Relaxed surfaces of TiZnAl8Pt5Ni5 (I-4m2)

Miller indices refer to the conventional cell with roughly a = 4.2 Å, c = 30.0 Å. A slab's termination, or an adsorbate's site, needn't be the most stable one. Unless it was free, the lattice is the bulk crystal's, which may come from another functional.

A (1 1 10) slab (32 Al, 20 Ni, 20 Pt, 4 Ti and 4 Zn atoms), relaxed in RPBE:
80
Lattice="6.0419 0 0 0 21.4709 0 0 0 21.277" pbc="T T F"
Zn 3.017 12.97 7.267
Al 0.003 0.126 7.362
Al 3.012 0.112 7.377
Al 0.017 4.372 7.399
Al 2.996 4.384 7.376
Al 0.006 8.628 7.438
Al 3.023 8.596 7.364
Pt 4.547 10.726 7.388
Ti 6.016 12.999 7.377
Al 0.012 17.322 7.38
Al 2.989 17.356 7.356
Pt 4.521 2.251 7.482
Ni 1.531 10.762 7.519
Pt 4.526 15.245 7.496
Pt 4.54 19.461 7.503
Ni 1.516 2.238 7.57
Ni 1.514 6.486 7.639
Pt 4.522 6.478 7.551
Ni 1.513 15.216 7.579
Ni 1.492 19.466 7.602
Al 3.033 2.248 9.525
Al 6.025 2.25 9.512
Zn 0.005 10.809 9.523
Ti 3.05 10.851 9.472
Ni 4.575 13.045 9.53
Pt 1.49 13.068 9.542
Al 3.029 15.155 9.522
Al 6.026 15.21 9.511
Al 6.023 19.448 9.547
Al 3.035 19.465 9.532
Pt 1.502 0.118 9.624
Pt 1.511 4.371 9.649
Al 3.039 6.519 9.617
Al 6.028 6.528 9.603
Pt 1.538 8.618 9.589
Pt 1.521 17.334 9.649
Ni 4.536 0.118 9.653
Ni 4.535 4.371 9.671
Ni 4.518 8.635 9.657
Ni 4.507 17.332 9.678
Ni 1.486 2.232 11.599
Pt 4.542 2.231 11.628
Ni 1.497 10.929 11.62
Ni 1.514 15.193 11.606
Pt 4.532 15.194 11.628
Ni 1.515 19.446 11.624
Al 0.014 0.099 11.745
Al 3.002 0.116 11.73
Ni 1.554 6.519 11.747
Pt 4.511 6.496 11.735
Pt 4.559 10.946 11.688
Al 0.018 13.045 11.66
Al 3.007 13.036 11.674
Pt 4.523 19.447 11.653
Al 0.008 4.409 11.755
Al 3.005 4.354 11.766
Ti 0.029 8.714 11.805
Zn 3.026 8.755 11.754
Al 0.012 17.317 11.752
Al 3.004 17.315 11.765
Ni 4.535 13.078 13.638
Ni 4.513 0.099 13.675
Ni 4.534 4.348 13.698
Pt 1.501 13.086 13.726
Ni 4.537 17.327 13.707
Pt 1.519 0.103 13.774
Pt 1.505 4.319 13.781
Ni 4.552 8.802 13.758
Al 3.027 10.936 13.839
Pt 1.5 17.313 13.795
Al 3.033 2.242 13.897
Al 6.01 2.209 13.921
Ti 2.995 6.565 13.9
Pt 1.526 8.838 13.889
Al 0.002 10.968 13.913
Al 3.038 15.193 13.878
Al 6.017 15.18 13.901
Al 3.024 19.438 13.915
Al 6.033 19.453 13.9
Zn 6.038 6.594 14.01

A (1 1 10) slab with C added as an adsorbate (32 Al, 1 C, 20 Ni, 20 Pt, 4 Ti and 4 Zn atoms), relaxed in RPBE with the first 40 atoms held:
81
Lattice="6.0419 0 0 0 21.4709 0 0 0 21.277" pbc="T T F"
Zn 3.017 12.97 6.017
Al 0.003 0.126 6.112
Al 3.012 0.112 6.127
Al 0.017 4.372 6.149
Al 2.996 4.384 6.126
Al 3.023 8.596 6.114
Pt 4.547 10.726 6.138
Ti 6.016 12.999 6.127
Al 0.012 17.322 6.13
Al 2.989 17.356 6.106
Pt 4.521 2.251 6.232
Al 0.006 8.628 6.188
Pt 4.526 15.245 6.246
Ni 1.516 2.238 6.32
Pt 4.522 6.478 6.301
Ni 1.531 10.762 6.269
Ni 1.513 15.216 6.329
Pt 4.54 19.461 6.253
Ni 1.514 6.486 6.389
Ni 1.492 19.466 6.352
Ti 3.05 10.851 8.222
Al 3.033 2.248 8.275
Al 6.025 2.25 8.262
Pt 1.538 8.618 8.339
Zn 0.005 10.809 8.273
Ni 4.575 13.045 8.28
Pt 1.49 13.068 8.292
Al 3.029 15.155 8.272
Al 6.026 15.21 8.261
Al 6.023 19.448 8.297
Al 3.035 19.465 8.282
Pt 1.502 0.118 8.374
Ni 4.536 0.118 8.403
Pt 1.511 4.371 8.399
Ni 4.535 4.371 8.421
Al 3.039 6.519 8.367
Al 6.028 6.528 8.353
Ni 4.518 8.635 8.407
Pt 1.521 17.334 8.399
Ni 4.507 17.332 8.428
Ni 1.493 2.234 10.351
Pt 4.543 2.238 10.381
Ni 1.535 10.915 10.377
Pt 4.522 10.943 10.449
Al 0.023 13.04 10.417
Al 3.013 13.049 10.399
Ni 1.513 15.191 10.365
Pt 4.54 15.197 10.379
Ni 1.519 19.46 10.373
Pt 4.525 19.457 10.402
Al 0.017 0.11 10.494
Al 3.006 0.125 10.481
Al 3 4.349 10.521
Al 0.022 4.399 10.516
Ni 1.558 6.5 10.459
Pt 4.498 6.458 10.458
Ti 6.037 8.699 10.53
Al 0.016 17.329 10.498
Al 3.007 17.323 10.513
Zn 3.015 8.732 10.589
Ni 4.522 0.118 12.426
Ni 4.53 4.363 12.445
Ni 4.492 13.114 12.382
Pt 1.522 0.127 12.525
Pt 1.537 4.338 12.541
Pt 1.568 13.111 12.474
Pt 1.504 17.344 12.543
Ni 4.544 17.349 12.452
Ni 4.772 9.015 12.638
Al 3.054 15.243 12.644
Al 6.037 15.193 12.633
Al 6.035 19.477 12.649
Al 6.024 2.247 12.666
Al 3.046 2.254 12.658
Zn 0.007 6.558 12.708
Ti 3.038 6.724 12.715
Pt 1.209 8.933 12.708
Al 3.031 10.882 12.661
Al 6.023 11.136 12.667
Al 3.029 19.465 12.661
C 3.108 8.708 13.219

A (1 1 10) slab with C added as an adsorbate (32 Al, 1 C, 20 Ni, 20 Pt, 4 Ti and 4 Zn atoms), relaxed in RPBE with the first 40 atoms held:
81
Lattice="6.0419 0 0 0 21.4709 0 0 0 21.277" pbc="T T F"
Zn 3.017 12.97 6.017
Al 0.003 0.126 6.112
Al 3.012 0.112 6.127
Al 0.017 4.372 6.149
Al 2.996 4.384 6.126
Al 3.023 8.596 6.114
Pt 4.547 10.726 6.138
Ti 6.016 12.999 6.127
Al 0.012 17.322 6.13
Al 2.989 17.356 6.106
Pt 4.521 2.251 6.232
Al 0.006 8.628 6.188
Pt 4.526 15.245 6.246
Ni 1.516 2.238 6.32
Pt 4.522 6.478 6.301
Ni 1.531 10.762 6.269
Ni 1.513 15.216 6.329
Pt 4.54 19.461 6.253
Ni 1.514 6.486 6.389
Ni 1.492 19.466 6.352
Ti 3.05 10.851 8.222
Al 3.033 2.248 8.275
Al 6.025 2.25 8.262
Pt 1.538 8.618 8.339
Zn 0.005 10.809 8.273
Ni 4.575 13.045 8.28
Pt 1.49 13.068 8.292
Al 3.029 15.155 8.272
Al 6.026 15.21 8.261
Al 6.023 19.448 8.297
Al 3.035 19.465 8.282
Pt 1.502 0.118 8.374
Ni 4.536 0.118 8.403
Pt 1.511 4.371 8.399
Ni 4.535 4.371 8.421
Al 3.039 6.519 8.367
Al 6.028 6.528 8.353
Ni 4.518 8.635 8.407
Pt 1.521 17.334 8.399
Ni 4.507 17.332 8.428
Ni 1.509 2.222 10.379
Pt 4.512 2.213 10.391
Al 6.018 4.429 10.409
Ni 1.501 10.906 10.371
Pt 4.562 10.918 10.441
Al 0.02 13.02 10.41
Al 3.01 13.012 10.426
Ni 1.514 15.164 10.352
Pt 4.535 15.168 10.374
Ni 1.52 19.43 10.387
Pt 4.524 19.43 10.41
Al 0.019 0.079 10.497
Al 3.005 0.098 10.453
Ni 1.598 6.525 10.477
Pt 4.474 6.504 10.479
Zn 3.021 8.746 10.51
Al 0.015 17.295 10.497
Al 3.006 17.291 10.514
Al 2.991 4.344 10.596
Ti 0.039 8.681 10.563
Ni 4.475 0.037 12.424
Ni 4.543 13.034 12.39
Pt 1.576 0.04 12.522
Ni 4.764 4.147 12.473
Pt 1.21 4.182 12.533
Ni 4.56 8.764 12.502
Pt 1.502 13.038 12.478
Pt 1.502 17.256 12.544
Ni 4.545 17.278 12.453
Pt 1.541 8.799 12.644
Al 3.038 10.896 12.596
Al 3.043 15.142 12.623
Al 6.018 15.131 12.65
Al 0.006 19.41 12.635
Al 5.999 2.007 12.677
Al 3.041 2.238 12.717
Ti 3.012 6.343 12.739
Zn 0.015 6.582 12.7
Al 0.011 10.907 12.668
Al 3.038 19.363 12.685
C 3.114 4.375 13.186
